Relaxed structures from a DFT study of a Si dangling bond (backed by three Si, a centre of the Pb family) near the interface of SiO2 on Si(110)

They can include metastable forms and reference structures, such as a clean host or a free molecule. Learned potentials proposed many of the starting structures, and made any amorphous part.

A periodic cell (H5O73Si152, charge -1), relaxed in r2SCAN:
230
Lattice="10.8886 0 0 0 11.5491 0 -0.1241 0.8352 31.0585" pbc="T T T"
Si 1.536 4.098 0.548
Si 1.508 0.317 0.628
Si 7.863 2.26 0.633
Si 7.896 5.987 0.65
Si 6.477 4.141 0.651
Si 2.885 6.043 0.684
Si 1.451 7.891 0.693
Si 2.73 9.868 0.72
Si 6.652 0.242 0.835
Si 2.916 2.199 0.774
Si 8.062 9.926 0.82
Si 6.71 8.005 0.87
Si 9.49 2.205 2.396
Si 0.024 4.117 2.433
Si 9.507 6.035 2.417
Si 0.01 0.309 2.496
Si -0.01 7.947 2.557
Si 9.553 9.908 2.621
Si 5.464 4.119 2.712
Si 4.1 6.019 2.698
Si 4.007 9.886 2.702
Si 5.352 0.256 2.756
Si 4.082 2.23 2.786
Si 5.386 7.99 2.775
Si 8.193 2.204 4.429
Si 8.193 6.032 4.438
Si 1.306 0.283 4.5
Si 1.295 4.127 4.465
Si 2.665 6.043 4.544
Si 1.307 7.963 4.526
Si 6.827 0.277 4.567
Si 2.649 2.208 4.604
Si 6.828 4.118 4.578
Si 6.837 7.964 4.594
Si 2.643 9.897 4.582
Si 8.184 9.899 4.551
Si 10.86 0.277 6.446
Si 9.501 2.196 6.403
Si 10.854 4.126 6.415
Si 9.497 6.049 6.413
Si 5.433 0.28 6.469
Si 4.065 2.207 6.484
Si 5.444 4.123 6.481
Si 4.065 6.039 6.451
Si 5.431 7.968 6.486
Si 10.859 7.966 6.465
Si 4.066 9.899 6.467
Si 9.513 9.897 6.484
Si 8.141 2.202 8.343
Si 1.34 4.124 8.346
Si 1.348 0.274 8.37
Si 6.779 0.276 8.396
Si 2.707 2.201 8.399
Si 6.778 4.125 8.408
Si 2.711 6.045 8.378
Si 8.138 6.05 8.351
Si 1.35 7.969 8.382
Si 6.775 7.972 8.416
Si 2.712 9.896 8.398
Si 8.137 9.897 8.395
Si 4.059 2.199 10.325
Si 9.506 2.196 10.267
Si -0.023 4.127 10.273
Si 5.423 4.124 10.331
Si 4.062 6.048 10.31
Si 9.505 6.053 10.272
Si -0.011 7.972 10.312
Si 5.423 7.974 10.347
Si 4.06 9.896 10.337
Si 9.512 9.894 10.307
Si -0.018 11.82 10.296
Si 5.42 11.822 10.32
Si 2.684 2.197 12.234
Si 8.146 2.194 12.196
Si 1.332 4.131 12.205
Si 6.789 4.125 12.243
Si 2.702 6.052 12.228
Si 8.15 6.053 12.204
Si 8.162 9.895 12.235
Si 1.332 11.815 12.234
Si 6.791 11.81 12.231
Si 1.338 7.976 12.257
Si 6.787 7.982 12.275
Si 2.702 9.899 12.27
Si 4.071 2.182 14.13
Si 9.522 2.191 14.1
Si -0.023 4.122 14.129
Si 4.085 6.067 14.137
Si 9.502 6.059 14.125
Si 5.423 11.821 14.149
Si 5.415 4.112 14.159
Si -0.017 7.975 14.195
Si 5.421 7.993 14.213
Si 4.04 9.902 14.224
Si 9.501 9.89 14.174
Si -0.019 11.814 14.166
Si 8.212 2.199 16.033
Si 1.459 4.104 15.964
Si 2.719 6.064 16.036
Si 8.077 6.051 15.995
Si 2.773 2.163 16.074
Si 6.785 4.094 16.067
Si 8.082 9.904 16.06
Si 1.325 11.846 16.111
Si 6.785 11.853 16.064
Si 1.303 7.966 16.164
Si 6.707 7.987 16.199
Si 2.675 9.897 16.182
Si 9.502 5.937 17.817
Si 9.633 2.328 17.936
Si 0.175 4.19 17.865
Si 4.122 2.179 18.021
Si 5.457 4.109 18.024
Si 4.03 5.983 17.976
Si 10.683 7.96 18.015
Si 9.419 9.96 17.964
Si -0.047 11.82 18.046
Si 5.461 11.795 18.009
Si 5.288 7.936 18.168
Si 3.994 9.973 18.171
O 8.589 2.761 19.145
O 8.591 5.515 19.137
H 3.219 2.185 19.211
O 0.998 4.333 19.306
O 3.089 5.946 19.327
O 6.434 11.707 19.34
O 6.369 4.134 19.409
O 8.538 10.088 19.361
O 0.861 11.608 19.407
O 6.093 7.66 19.602
O 3.132 10.287 19.557
Si 7.956 4.141 19.723
Si 1.9 5.329 20.221
Si 0.278 7.922 20.302
Si 7.435 10.844 20.265
Si 1.767 10.662 20.365
O 1.028 6.561 20.799
O 1.06 9.267 20.764
H 9.841 7.946 20.949
Si 6.112 8.177 21.13
O 6.661 9.699 21.107
O 8.294 4.127 21.277
O 8.095 11.885 21.31
O 2.501 4.512 21.465
O 1.954 11.466 21.742
O 4.629 8.214 21.797
O 6.987 7.197 22.099
O 3.1 2.102 22.374
O 4.957 3.98 22.363
Si 3.361 3.69 22.532
Si 8.737 4.6 22.738
Si 7.708 0.832 22.803
O 6.615 2.014 22.795
O 9.196 6.16 22.806
Si 2.087 0.981 22.951
O 9.977 3.717 23.246
Si 8.108 7.268 23.29
O 0.714 1.691 23.432
Si 6.088 3.415 23.394
Si 4.45 8.334 23.406
O 8.424 8.863 23.442
O 9.04 1.276 23.573
O 7.375 4.377 23.608
O 7.021 11.161 23.576
O 3.212 9.283 23.772
Si 10.218 2.292 23.983
O 4.124 6.859 24.01
O 5.831 8.918 24.037
O 2.939 4.056 24.059
Si 7.239 9.708 24.204
O 2.692 11.775 24.252
O 0.789 10.078 24.606
H 0.352 9.232 24.728
O 5.342 3.272 24.833
O 7.838 6.848 24.849
Si 2.387 10.265 24.765
Si 3.894 3.795 25.357
Si 3.611 6.698 25.546
O 10.132 2.539 25.585
O 2.007 6.959 25.633
O 7.621 9.917 25.757
O 10.297 7.166 25.92
O 9.089 4.887 26.132
O 4.001 5.231 26.106
Si 8.817 6.483 26.099
H 6.743 0.709 26.295
O 3.252 2.669 26.3
O 2.86 10.023 26.297
O 4.368 7.853 26.369
Si 0.814 7.027 26.725
Si 9.465 3.44 26.762
Si 6.798 10.884 26.788
O 5.316 10.294 26.914
Si 4.083 9.289 27.067
O 8.133 2.788 27.414
O 8.148 7.057 27.444
O 1.363 1.292 27.577
Si 2.648 2.256 27.734
O 0.89 5.736 27.66
O 1.033 8.291 27.692
O 10.482 3.578 28.015
O 7.486 10.829 28.247
O 9.864 12.005 28.362
O 2.183 3.611 28.495
O 9.704 9.405 28.511
O 3.739 1.448 28.615
Si 0.807 4.451 28.618
O 7.335 4.954 28.605
O 3.88 8.935 28.629
O 5.909 2.813 28.805
Si 7.423 3.363 28.768
Si 7.396 6.543 28.787
O 5.898 7.17 28.826
Si 0.542 12.109 28.762
Si 0.378 9.165 28.869
O 1.125 10.603 28.923
Si 8.94 10.779 28.906
Si 4.761 7.999 29.634
Si 4.804 2.042 29.686
O 8.271 2.955 30.095
O 8.275 6.941 30.097
O 0.683 1.323 30.183
O 0.58 4.871 30.159
O 0.502 8.492 30.326
O 3.722 7.017 30.395
O 5.543 0.895 30.55
O 8.858 10.861 30.508
H 3.55 10.704 30.638
O 3.976 3.01 30.678
O 5.518 8.979 30.665

A periodic cell (H5O73Si152, net moment 1 μB), relaxed in r2SCAN:
230
Lattice="10.8886 0 0 0 11.5491 0 -0.1241 0.8352 31.0585" pbc="T T T"
Si 1.524 4.101 0.535
Si 1.525 0.326 0.602
Si 7.94 2.144 0.619
Si 7.959 6.086 0.626
Si 2.873 6.044 0.68
Si 1.449 7.902 0.66
Si 2.737 9.871 0.695
Si 6.63 0.208 0.839
Si 2.925 2.218 0.757
Si 8.077 9.927 0.803
Si 6.739 4.12 0.898
Si 6.688 8.038 0.852
Si 9.515 2.194 2.426
Si 0.03 4.116 2.429
Si 9.522 6.041 2.441
Si 0.035 0.298 2.486
Si 0.007 7.957 2.543
Si 9.556 9.91 2.613
Si 4.072 6.043 2.697
Si 3.998 9.884 2.689
Si 5.352 0.248 2.768
Si 4.057 2.204 2.785
Si 5.399 4.119 2.763
Si 5.387 7.994 2.772
Si 8.189 2.195 4.438
Si 8.191 6.04 4.447
Si 1.304 0.279 4.504
Si 1.29 4.127 4.469
Si 1.304 7.963 4.527
Si 8.191 9.899 4.549
Si 6.825 0.269 4.576
Si 2.642 2.207 4.614
Si 6.837 4.12 4.586
Si 2.659 6.042 4.558
Si 6.835 7.971 4.593
Si 2.645 9.895 4.578
Si 10.858 0.274 6.449
Si 9.5 2.195 6.41
Si 10.852 4.125 6.42
Si 9.498 6.048 6.421
Si 5.43 0.275 6.477
Si 4.062 2.203 6.49
Si 5.439 4.121 6.485
Si 4.063 6.041 6.458
Si 5.431 7.968 6.487
Si 10.859 7.966 6.466
Si 4.062 9.896 6.468
Si 9.511 9.896 6.486
Si 8.139 2.197 8.348
Si 1.347 0.272 8.373
Si 6.777 0.273 8.402
Si 2.704 2.2 8.403
Si 1.339 4.122 8.35
Si 6.781 4.122 8.409
Si 2.708 6.044 8.383
Si 8.136 6.05 8.355
Si 1.348 7.968 8.384
Si 6.774 7.971 8.418
Si 2.709 9.895 8.4
Si 8.136 9.895 8.397
Si 4.057 2.197 10.328
Si 9.506 2.194 10.271
Si -0.026 4.125 10.275
Si 5.42 4.122 10.329
Si 4.061 6.047 10.314
Si 9.504 6.052 10.275
Si -0.014 7.971 10.314
Si 5.421 7.973 10.348
Si 4.058 9.894 10.338
Si 9.511 9.892 10.308
Si -0.02 11.818 10.298
Si 5.417 11.82 10.324
Si 2.681 2.195 12.236
Si 8.143 2.192 12.197
Si 1.331 4.129 12.206
Si 6.789 4.123 12.241
Si 2.699 6.05 12.231
Si 8.147 6.052 12.204
Si 8.159 9.893 12.235
Si 1.331 11.813 12.236
Si 6.789 11.808 12.233
Si 1.336 7.974 12.257
Si 6.786 7.981 12.275
Si 2.7 9.897 12.27
Si 4.07 2.18 14.131
Si 9.52 2.189 14.101
Si -0.026 4.121 14.129
Si 4.083 6.065 14.138
Si 9.501 6.057 14.125
Si 5.42 11.819 14.15
Si 5.412 4.11 14.157
Si -0.019 7.973 14.194
Si 5.418 7.991 14.211
Si 4.038 9.901 14.224
Si 9.499 9.888 14.173
Si -0.022 11.812 14.168
Si 8.209 2.197 16.033
Si 1.457 4.103 15.962
Si 8.074 6.049 15.992
Si 2.716 6.062 16.035
Si 2.77 2.161 16.074
Si 6.784 4.092 16.065
Si 8.079 9.902 16.058
Si 1.323 11.845 16.112
Si 6.783 11.851 16.062
Si 1.302 7.965 16.162
Si 6.706 7.985 16.196
Si 2.671 9.896 16.179
Si 9.501 5.936 17.814
Si 9.631 2.326 17.936
Si 0.172 4.188 17.864
Si 4.118 2.178 18.02
Si 5.453 4.107 18.022
Si 4.027 5.981 17.976
Si 10.683 7.958 18.014
Si 9.417 9.957 17.963
Si -0.05 11.817 18.049
Si 5.458 11.794 18.008
Si 5.283 7.935 18.163
Si 3.991 9.972 18.167
O 8.585 2.761 19.141
O 8.585 5.516 19.13
H 3.212 2.183 19.209
O 0.997 4.331 19.302
O 3.088 5.943 19.327
O 6.433 11.707 19.335
O 6.365 4.133 19.406
O 8.531 10.079 19.356
O 0.859 11.605 19.409
O 6.089 7.663 19.596
O 3.13 10.283 19.552
Si 7.953 4.141 19.718
Si 1.897 5.325 20.219
Si 0.277 7.919 20.302
Si 7.433 10.841 20.26
Si 1.767 10.658 20.364
O 1.025 6.557 20.799
O 1.059 9.263 20.766
H 9.839 7.945 20.946
Si 6.102 8.181 21.123
O 6.655 9.702 21.107
O 8.297 4.131 21.272
O 8.098 11.88 21.303
O 2.497 4.505 21.463
O 1.96 11.459 21.742
O 4.618 8.219 21.787
O 6.973 7.201 22.097
O 3.111 2.095 22.376
O 4.957 3.985 22.36
Si 3.363 3.686 22.526
Si 8.739 4.605 22.73
Si 7.71 0.835 22.791
O 6.619 2.018 22.778
O 9.19 6.168 22.805
Si 2.094 0.977 22.947
O 9.982 3.726 23.244
Si 8.096 7.272 23.281
O 0.72 1.693 23.423
Si 6.093 3.417 23.382
Si 4.436 8.337 23.395
O 8.408 8.867 23.449
O 9.042 1.282 23.561
O 7.379 4.378 23.604
O 7.021 11.172 23.577
O 3.187 9.27 23.769
Si 10.223 2.294 23.965
O 4.123 6.859 24.001
O 5.808 8.935 24.033
O 2.942 4.049 24.058
Si 7.22 9.716 24.2
O 2.688 11.772 24.256
H 0.351 9.221 24.646
O 0.777 10.08 24.628
O 5.352 3.268 24.826
O 7.822 6.848 24.843
Si 2.378 10.262 24.763
Si 3.906 3.793 25.346
Si 3.613 6.691 25.535
O 10.14 2.535 25.573
O 2.008 6.95 25.632
O 7.583 9.92 25.763
O 10.291 7.167 25.905
O 9.087 4.885 26.119
O 4.011 5.228 26.1
Si 8.815 6.478 26.073
O 3.275 2.676 26.311
O 2.862 10.015 26.296
H 6.665 12.254 26.285
O 4.372 7.84 26.368
Si 9.473 3.439 26.739
Si 0.808 7.034 26.709
Si 6.763 10.886 26.792
O 5.303 10.267 26.997
Si 4.065 9.264 27.075
O 8.132 2.804 27.4
O 8.143 7.03 27.431
O 1.375 1.307 27.573
Si 2.651 2.28 27.735
O 0.87 5.757 27.669
O 1.021 8.304 27.671
O 10.478 3.581 28.004
O 7.483 10.874 28.239
O 9.869 12.027 28.348
O 2.178 3.633 28.498
O 9.693 9.423 28.494
Si 0.795 4.463 28.609
O 3.838 8.868 28.634
O 3.728 1.489 28.651
O 7.369 4.947 28.726
Si 0.546 12.122 28.747
O 5.935 2.823 28.84
Si 7.455 3.348 28.77
Si 7.419 6.546 28.785
Si 0.368 9.178 28.845
O 5.912 7.138 28.86
O 1.12 10.613 28.915
Si 8.939 10.804 28.884
Si 4.759 7.978 29.634
Si 4.808 2.07 29.703
O 8.31 2.896 30.085
O 8.304 6.988 30.083
O 0.68 1.333 30.173
O 0.558 4.87 30.157
O 0.488 8.501 30.305
O 3.787 6.962 30.444
O 8.863 10.88 30.492
O 5.514 0.899 30.565
O 5.51 8.994 30.641
H 3.559 10.7 30.615
O 4.038 3.085 30.705

A periodic cell (H5O73Si152, charge +1), relaxed in r2SCAN:
230
Lattice="10.8886 0 0 0 11.5491 0 -0.1241 0.8352 31.0585" pbc="T T T"
Si 1.521 4.103 0.519
Si 1.528 0.336 0.582
Si 7.957 2.088 0.597
Si 7.974 6.122 0.611
Si 1.447 7.903 0.635
Si 2.936 2.229 0.742
Si 2.873 6.042 0.675
Si 2.735 9.873 0.679
Si 6.611 0.18 0.836
Si 6.67 8.058 0.839
Si 8.089 9.924 0.787
Si 6.912 4.106 1.088
Si 0.039 4.117 2.422
Si 0.036 0.295 2.468
Si 9.51 2.21 2.452
Si 9.525 6.036 2.469
Si 0.01 7.961 2.526
Si 9.553 9.912 2.607
Si 4.065 6.058 2.695
Si 3.993 9.883 2.675
Si 5.355 0.242 2.776
Si 4.049 2.186 2.78
Si 5.378 4.112 2.781
Si 5.392 7.993 2.774
Si 1.295 0.285 4.496
Si 8.186 2.185 4.458
Si 1.289 4.127 4.473
Si 8.194 6.048 4.467
Si 1.301 7.96 4.521
Si 8.197 9.898 4.55
Si 6.823 0.262 4.585
Si 2.64 2.206 4.616
Si 6.857 4.121 4.61
Si 2.661 6.038 4.563
Si 6.833 7.977 4.598
Si 2.641 9.89 4.567
Si 9.505 2.195 6.424
Si 10.853 4.124 6.425
Si 9.503 6.05 6.437
Si -0.026 0.271 6.45
Si 5.426 0.271 6.483
Si 4.058 2.198 6.493
Si 5.426 4.121 6.489
Si 4.058 6.045 6.468
Si -0.026 7.966 6.467
Si 5.428 7.969 6.491
Si 4.054 9.897 6.467
Si 9.513 9.895 6.488
Si 1.347 0.272 8.378
Si 6.776 0.27 8.407
Si 2.702 2.2 8.408
Si 8.138 2.194 8.355
Si 1.339 4.122 8.357
Si 6.784 4.121 8.409
Si 2.705 6.045 8.392
Si 8.133 6.051 8.363
Si 1.348 7.969 8.389
Si 6.771 7.974 8.423
Si 2.708 9.895 8.404
Si 8.137 9.894 8.401
Si 4.057 2.197 10.332
Si 9.505 2.195 10.277
Si -0.028 4.125 10.28
Si 5.417 4.123 10.329
Si 4.06 6.048 10.319
Si 9.503 6.053 10.283
Si -0.016 7.971 10.317
Si 4.058 9.895 10.342
Si 9.511 9.893 10.313
Si -0.021 11.818 10.302
Si 5.416 11.819 10.328
Si 5.42 7.974 10.353
Si 2.679 2.196 12.239
Si 8.142 2.192 12.202
Si 1.33 4.13 12.21
Si 6.789 4.124 12.242
Si 2.697 6.051 12.235
Si 8.145 6.053 12.21
Si 8.158 9.894 12.239
Si 1.33 11.814 12.24
Si 6.789 11.809 12.237
Si 1.336 7.974 12.26
Si 6.786 7.982 12.279
Si 2.697 9.897 12.273
Si 4.069 2.18 14.133
Si 9.519 2.19 14.105
Si -0.028 4.121 14.132
Si 4.083 6.066 14.14
Si 9.5 6.057 14.128
Si 5.411 4.11 14.157
Si -0.021 7.974 14.196
Si 5.416 7.992 14.214
Si 4.037 9.901 14.226
Si 9.499 9.889 14.176
Si -0.023 11.813 14.171
Si 5.418 11.819 14.152
Si 8.207 2.196 16.036
Si 1.457 4.103 15.964
Si 8.072 6.049 15.993
Si 2.714 6.062 16.035
Si 2.769 2.161 16.076
Si 6.783 4.092 16.066
Si 8.078 9.903 16.058
Si 1.321 11.845 16.115
Si 6.782 11.851 16.064
Si 1.301 7.965 16.163
Si 6.706 7.986 16.196
Si 2.669 9.896 16.179
Si 9.501 5.937 17.815
Si 9.631 2.326 17.94
Si 0.171 4.188 17.866
Si 4.116 2.178 18.023
Si 5.451 4.108 18.025
Si 4.026 5.982 17.977
Si 10.683 7.959 18.013
Si 9.417 9.956 17.963
Si 5.454 11.794 18.01
Si -0.052 11.817 18.054
Si 5.282 7.935 18.161
Si 3.99 9.97 18.167
O 8.582 2.762 19.14
O 8.582 5.518 19.127
H 3.205 2.184 19.207
O 0.998 4.331 19.301
O 3.084 5.948 19.326
O 6.432 11.707 19.334
O 6.365 4.135 19.407
O 8.526 10.074 19.352
O 0.858 11.603 19.412
O 6.09 7.666 19.592
O 3.124 10.274 19.55
Si 7.952 4.143 19.717
Si 1.897 5.327 20.22
Si 0.276 7.917 20.303
Si 7.431 10.84 20.258
Si 1.765 10.654 20.366
O 1.022 6.555 20.801
O 1.054 9.262 20.773
H 9.834 7.941 20.938
Si 6.1 8.183 21.119
O 6.654 9.703 21.109
O 8.302 4.135 21.27
O 8.102 11.877 21.299
O 2.5 4.506 21.462
O 1.968 11.454 21.745
O 4.614 8.222 21.781
O 6.968 7.203 22.096
O 3.12 2.095 22.371
O 4.962 3.99 22.36
Si 3.369 3.686 22.52
Si 8.745 4.607 22.729
Si 7.715 0.837 22.785
O 6.624 2.02 22.771
O 9.19 6.173 22.811
Si 2.104 0.977 22.943
O 9.991 3.732 23.243
Si 8.089 7.274 23.278
O 0.731 1.693 23.42
Si 6.1 3.417 23.376
Si 4.432 8.339 23.387
O 8.402 8.867 23.457
O 9.048 1.286 23.552
O 7.387 4.376 23.604
O 7.029 11.179 23.581
O 3.175 9.261 23.766
Si 10.232 2.295 23.953
O 4.128 6.859 23.997
O 5.796 8.947 24.032
O 2.947 4.044 24.056
Si 7.213 9.721 24.199
O 2.701 11.775 24.257
H 0.373 9.225 24.498
O 0.778 10.081 24.646
O 5.362 3.268 24.824
O 7.808 6.847 24.841
Si 2.381 10.266 24.757
Si 3.916 3.793 25.338
Si 3.613 6.687 25.525
O 10.148 2.529 25.567
O 2.007 6.943 25.621
O 7.561 9.921 25.768
O 10.283 7.163 25.897
O 9.085 4.879 26.105
O 4.014 5.227 26.097
Si 8.812 6.471 26.055
O 3.293 2.679 26.317
O 2.869 10.024 26.293
H 6.611 12.249 26.282
O 4.365 7.833 26.372
Si 9.481 3.438 26.721
Si 0.804 7.04 26.69
Si 6.742 10.885 26.794
Si 4.052 9.254 27.078
O 5.301 10.244 27.056
O 8.134 2.814 27.391
O 8.143 7 27.429
O 1.378 1.315 27.563
Si 2.65 2.291 27.728
O 0.865 5.773 27.67
O 1.017 8.314 27.65
O 10.475 3.587 27.997
O 7.482 10.902 28.236
O 9.871 12.038 28.339
O 2.176 3.641 28.498
O 9.687 9.43 28.488
Si 0.791 4.472 28.595
O 3.806 8.838 28.637
O 3.711 1.499 28.669
Si 0.549 12.128 28.731
O 5.95 2.796 28.846
Si 7.46 3.338 28.759
O 7.341 4.937 28.791
Si 7.417 6.537 28.778
Si 0.365 9.183 28.823
O 5.917 7.137 28.872
O 1.117 10.618 28.913
Si 8.939 10.816 28.866
Si 4.751 7.973 29.627
Si 4.805 2.069 29.702
O 8.323 2.883 30.078
O 8.309 6.981 30.08
O 0.681 1.341 30.162
O 0.551 4.871 30.15
O 0.488 8.498 30.286
O 3.82 6.939 30.466
O 8.867 10.892 30.481
O 5.493 0.889 30.572
O 5.499 9.002 30.63
H 3.551 10.709 30.595
O 4.075 3.111 30.715

A periodic cell (H5O73Si152, charge +1), relaxed in HSE06:
230
Lattice="10.8886 0 0 0 11.5491 0 -0.1241 0.8352 31.0585" pbc="T T T"
Si 1.522 4.101 0.533
Si 1.532 0.332 0.614
Si 7.963 2.087 0.632
Si 7.975 6.135 0.629
Si 2.868 6.047 0.685
Si 1.443 7.906 0.66
Si 2.735 9.872 0.714
Si 2.935 2.228 0.768
Si 8.077 9.929 0.801
Si 6.602 0.185 0.86
Si 6.66 8.062 0.859
Si 6.932 4.111 1.147
Si 0.038 4.119 2.436
Si 0.034 0.295 2.491
Si 9.515 2.209 2.479
Si 9.524 6.036 2.485
Si 0.004 7.965 2.544
Si 9.549 9.914 2.616
Si 4.061 6.064 2.706
Si 3.992 9.884 2.704
Si 5.352 0.243 2.801
Si 4.049 2.185 2.802
Si 5.365 4.118 2.811
Si 5.388 7.996 2.794
Si 1.295 0.284 4.513
Si 8.186 2.187 4.476
Si 1.287 4.129 4.482
Si 8.194 6.05 4.479
Si 1.298 7.961 4.534
Si 6.826 0.262 4.601
Si 2.635 2.208 4.631
Si 6.86 4.123 4.623
Si 2.657 6.04 4.572
Si 6.835 7.977 4.611
Si 2.638 9.892 4.589
Si 8.197 9.899 4.559
Si 9.507 2.196 6.435
Si 10.853 4.126 6.433
Si 9.504 6.051 6.443
Si 5.425 0.273 6.493
Si 10.861 0.272 6.46
Si 4.059 2.199 6.5
Si 5.423 4.122 6.496
Si 4.059 6.047 6.47
Si -0.027 7.967 6.476
Si 5.428 7.97 6.499
Si 4.056 9.897 6.478
Si 9.514 9.895 6.495
Si 1.349 0.272 8.38
Si 6.777 0.271 8.411
Si 2.703 2.2 8.411
Si 8.137 2.195 8.359
Si 1.342 4.123 8.358
Si 6.784 4.122 8.41
Si 2.706 6.046 8.393
Si 8.132 6.052 8.364
Si 1.35 7.97 8.391
Si 6.773 7.974 8.426
Si 2.709 9.895 8.41
Si 8.136 9.895 8.402
Si 4.059 2.197 10.329
Si 9.508 2.195 10.275
Si -0.027 4.126 10.277
Si 5.417 4.123 10.326
Si 4.063 6.049 10.316
Si 9.505 6.053 10.278
Si -0.015 7.972 10.314
Si 4.061 9.895 10.342
Si 9.513 9.893 10.309
Si -0.021 11.819 10.299
Si 5.417 11.82 10.328
Si 5.421 7.974 10.352
Si 2.679 2.196 12.229
Si 8.142 2.193 12.194
Si 1.333 4.131 12.202
Si 6.791 4.125 12.232
Si 2.698 6.051 12.227
Si 8.147 6.053 12.2
Si 8.16 9.894 12.232
Si 1.333 11.812 12.231
Si 6.793 11.809 12.231
Si 1.339 7.975 12.251
Si 6.789 7.982 12.274
Si 2.699 9.897 12.267
Si 4.073 2.18 14.115
Si 9.525 2.189 14.09
Si -0.026 4.122 14.12
Si 5.41 4.111 14.14
Si 4.086 6.068 14.128
Si 9.504 6.059 14.113
Si 5.42 11.819 14.14
Si -0.018 7.974 14.183
Si 5.419 7.993 14.204
Si 4.04 9.901 14.215
Si 9.502 9.888 14.164
Si -0.022 11.813 14.156
Si 1.466 4.103 15.943
Si 8.212 2.197 16.016
Si 6.791 4.091 16.037
Si 2.717 6.064 16.022
Si 8.072 6.051 15.971
Si 8.078 9.903 16.043
Si 6.786 11.851 16.047
Si 2.775 2.161 16.054
Si 1.301 7.965 16.148
Si 1.328 11.846 16.092
Si 6.706 7.986 16.186
Si 2.669 9.896 16.162
Si 0.178 4.192 17.842
Si 9.504 5.935 17.787
Si 9.641 2.329 17.912
Si 9.418 9.964 17.945
Si 4.128 2.177 17.993
Si 5.464 4.102 17.991
Si 4.036 5.972 17.958
Si 10.675 7.961 17.99
Si -0.045 11.821 18.026
Si 5.458 11.79 17.989
Si 3.986 9.974 18.149
Si 5.276 7.935 18.152
O 8.604 2.76 19.12
O 8.589 5.509 19.096
H 3.222 2.19 19.178
O 0.999 4.336 19.277
O 3.107 5.91 19.31
O 8.539 10.097 19.336
O 6.426 11.694 19.315
O 6.38 4.121 19.367
O 0.86 11.613 19.383
O 3.124 10.292 19.529
O 6.073 7.67 19.586
Si 7.963 4.137 19.688
Si 1.904 5.32 20.197
Si 7.433 10.842 20.241
Si 0.284 7.918 20.274
Si 1.761 10.663 20.339
O 1.055 9.267 20.729
O 1.047 6.566 20.761
H 9.853 7.933 20.93
Si 6.105 8.184 21.112
O 6.67 9.696 21.087
O 8.302 4.135 21.242
O 8.083 11.884 21.29
O 2.48 4.504 21.454
O 1.936 11.453 21.728
O 4.628 8.228 21.787
O 6.973 7.206 22.089
O 4.933 3.961 22.345
O 3.071 2.092 22.355
Si 3.34 3.675 22.51
Si 8.722 4.598 22.707
Si 7.695 0.825 22.779
O 6.606 2.007 22.777
O 9.176 6.159 22.801
Si 2.066 0.97 22.93
O 9.949 3.712 23.239
Si 8.088 7.265 23.277
O 0.693 1.679 23.417
Si 6.075 3.407 23.362
Si 4.442 8.341 23.389
O 8.408 8.855 23.455
O 9.021 1.267 23.561
O 7.353 4.379 23.565
O 7.011 11.158 23.559
O 3.202 9.283 23.762
Si 10.198 2.282 23.955
O 2.932 4.034 24.048
O 4.105 6.871 23.998
O 5.813 8.92 24.04
Si 7.221 9.71 24.191
O 2.673 11.778 24.242
H 0.415 9.19 24.446
O 0.795 10.042 24.656
O 5.347 3.27 24.813
O 7.822 6.839 24.841
Si 2.391 10.267 24.754
Si 3.902 3.792 25.328
Si 3.598 6.69 25.526
O 10.118 2.525 25.567
O 1.995 6.945 25.638
O 7.58 9.933 25.751
O 10.278 7.15 25.93
O 9.069 4.873 26.118
O 4 5.227 26.08
Si 8.806 6.464 26.068
O 3.285 2.684 26.316
O 2.894 10.036 26.285
H 6.611 12.251 26.269
O 4.354 7.827 26.378
Si 9.477 3.439 26.731
Si 0.801 7.044 26.715
Si 6.758 10.888 26.779
O 5.326 10.23 27.039
Si 4.068 9.256 27.073
O 8.144 2.822 27.432
O 8.126 6.989 27.438
O 1.393 1.314 27.596
Si 2.66 2.299 27.735
O 0.878 5.787 27.702
O 1.012 8.32 27.671
O 10.491 3.598 27.987
O 7.503 10.912 28.214
O 9.888 12.04 28.37
O 2.184 3.648 28.499
O 9.694 9.437 28.516
Si 0.802 4.475 28.605
O 3.83 8.854 28.636
O 3.733 1.522 28.67
Si 7.471 3.349 28.797
O 7.338 4.942 28.827
Si 7.412 6.539 28.795
Si 0.37 9.188 28.846
Si 0.564 12.125 28.76
O 5.966 2.806 28.894
O 5.914 7.135 28.896
O 1.126 10.617 28.936
Si 8.943 10.823 28.877
Si 4.75 7.981 29.638
Si 4.808 2.08 29.726
O 8.332 2.907 30.119
O 8.299 6.981 30.1
O 0.695 1.33 30.192
O 0.563 4.856 30.163
O 0.493 8.509 30.309
O 3.804 6.959 30.473
O 8.831 10.898 30.486
O 5.484 0.9 30.6
O 5.498 8.998 30.649
H 3.553 10.706 30.633
O 4.066 3.111 30.738
